Relaxed structures from a DFT study of the gas-phase silylation VOCl3 + Si2H6 → VO(SiH3)Cl2 + SiH3Cl

They can include metastable forms and fragments. Learned potentials proposed many of the starting structures.

A free molecule (2 Cl, 3 H, 1 O, 1 Si and 1 V atoms, singlet), relaxed in ωB97X-D3(BJ):
8
pbc="F F F"
V -0.847 -0.822 -0.604
Cl -2.525 -0.27 0.608
Cl -0.386 -0.136 -2.58
O -0.132 -2.125 -0.179
Si 0.752 0.64 0.532
H 0.722 0.293 1.972
H 0.331 2.043 0.308
H 2.085 0.377 -0.057
